Relaxed point defects in CsLu2CuSe3Te (Cmcm)

Each is one defect in a periodic cell, named by the atoms that it adds and removes. Nearby atoms may have rearranged, and its site needn't be the most stable one. Unless it was free, the lattice is the bulk crystal's, which may come from another functional.

One Te vacancy (Cs10Cu10Lu20Se30Te9), relaxed in r2SCAN+rVV10:
79
Lattice="-10.376 -7.2303 0 20.752 0 0 0 0 14.5586" pbc="T T T"
Se -2.053 -7.223 0.047
Se 2.053 -7.223 0.047
Se 10.376 -7.222 0.008
Se 4.157 0 0.014
Se 16.595 0 0.014
Lu -2.079 -1.921 0.795
Lu 2.079 -1.921 0.795
Lu 6.214 -1.947 0.809
Lu 14.538 -1.947 0.809
Lu 10.376 -1.961 0.854
Se -4.122 -3.685 1.51
Se 4.122 -3.685 1.51
Se 8.307 -3.66 1.539
Se 12.445 -3.66 1.539
Se 0 -3.648 1.48
Cs -1.908 -5.553 3.64
Cs 1.908 -5.553 3.64
Cs -6.165 -5.495 3.64
Cs 6.165 -5.495 3.64
Cs 10.376 -5.506 3.64
Cu 0 -2.434 3.64
Cu 4.312 -2.441 3.64
Cu 16.44 -2.441 3.64
Cu 9.162 -2.176 3.64
Cu 11.59 -2.176 3.64
Te 6.516 -1.127 3.64
Te 14.236 -1.127 3.64
Te 2.143 -1.049 3.64
Te 18.609 -1.049 3.64
Se 8.307 -3.66 5.741
Se 12.445 -3.66 5.741
Se -4.122 -3.685 5.769
Se 4.122 -3.685 5.769
Se 0 -3.648 5.799
Lu 10.376 -1.961 6.425
Lu -2.079 -1.921 6.484
Lu 2.079 -1.921 6.484
Lu 6.214 -1.947 6.471
Lu 14.538 -1.947 6.471
Se -2.053 -7.223 7.232
Se 2.053 -7.223 7.232
Se 10.376 -7.222 7.271
Se 4.157 0 7.266
Se 16.595 0 7.266
Lu -4.148 -5.31 8.07
Lu 0 -5.313 8.085
Lu 4.148 -5.31 8.07
Lu 8.319 -5.276 8.053
Lu 12.433 -5.276 8.053
Se -2.078 -3.566 8.769
Se 2.078 -3.566 8.769
Se 6.224 -3.565 8.757
Se 14.528 -3.565 8.757
Se 10.376 -3.531 8.756
Te -8.303 -6.195 10.919
Te -4.147 -6.221 10.919
Te 0 -6.231 10.919
Te 4.147 -6.221 10.919
Te 8.303 -6.195 10.919
Cu -6.216 -4.768 10.919
Cu -2.069 -4.772 10.919
Cu 2.069 -4.772 10.919
Cu 6.216 -4.768 10.919
Cu 10.376 -4.752 10.919
Cs 0 -1.786 10.919
Cs 4.143 -1.791 10.919
Cs 8.293 -1.803 10.919
Cs 12.459 -1.803 10.919
Cs 16.609 -1.791 10.919
Se -2.078 -3.566 13.069
Se 2.078 -3.566 13.069
Se 6.224 -3.565 13.081
Se 14.528 -3.565 13.081
Se 10.376 -3.531 13.082
Lu -4.148 -5.31 13.768
Lu 0 -5.313 13.752
Lu 4.148 -5.31 13.768
Lu 8.319 -5.276 13.785
Lu 12.433 -5.276 13.785
